Relaxed surfaces of SiC (F-43m)

Miller indices refer to the conventional cell with roughly a = 4.4 Å. A slab's termination, or an adsorbate's site, needn't be the most stable one. Unless it was free, the lattice is the bulk crystal's, which may come from another functional.

A (110) slab (6 C and 6 Si atoms), relaxed in RPBE:
12
Lattice="3.1125 0 0 0 4.4017 0 0 0 21.5013" pbc="T T F"
C 1.556 1.044 6.868
Si 0 0.191 7.12
Si 1.556 2.169 8.36
C 0 3.243 8.4
C 1.556 1.079 9.969
Si 0 4.38 9.988
Si 1.556 2.179 11.514
C 0 3.28 11.532
C 1.556 1.042 13.101
Si 0 4.37 13.141
Si 1.556 2.392 14.381
C 0 3.245 14.634

A (110) slab with C added as an adsorbate (25 C and 24 Si atoms), relaxed in RPBE with the first 24 atoms held:
49
Lattice="6.225 4.4017 0 -6.225 4.4017 0 0 0 21.5013" pbc="T T F"
C -4.669 5.446 5.618
C -1.556 5.446 5.618
C 1.556 5.446 5.618
C 4.669 5.446 5.618
Si 0 0.191 5.87
Si -3.113 4.593 5.87
Si 0 4.593 5.87
Si 3.113 4.593 5.87
Si -1.556 2.169 7.11
Si 1.556 2.169 7.11
C -3.113 3.243 7.15
C 0 3.243 7.15
C 3.113 3.243 7.15
Si -1.556 6.571 7.11
Si 1.556 6.571 7.11
C 0 7.645 7.15
Si -3.113 4.38 8.738
Si 0 4.38 8.738
Si 3.113 4.38 8.738
C -4.669 5.481 8.719
C -1.556 5.481 8.719
C 1.556 5.481 8.719
C 4.669 5.481 8.719
Si 0 8.782 8.738
Si -1.569 2.156 10.28
Si 1.569 2.156 10.28
C -3.104 3.278 10.284
C 0 3.255 10.279
C 3.104 3.278 10.284
Si -1.562 6.592 10.26
Si 1.562 6.592 10.26
C 0 7.683 10.278
Si 0.001 4.426 11.772
C -4.655 5.441 11.84
C 4.656 5.441 11.84
Si -3.099 4.346 11.902
Si 3.1 4.346 11.901
C -1.56 5.463 11.853
C 1.561 5.464 11.852
Si 0 8.774 11.885
Si -1.562 6.817 13.148
Si 1.562 6.817 13.148
C -0.001 3.289 13.206
Si -1.632 2.213 13.303
Si 1.633 2.211 13.304
C -3.107 3.254 13.438
C 3.106 3.254 13.437
C 0 7.656 13.374
C 0 2.312 14.192
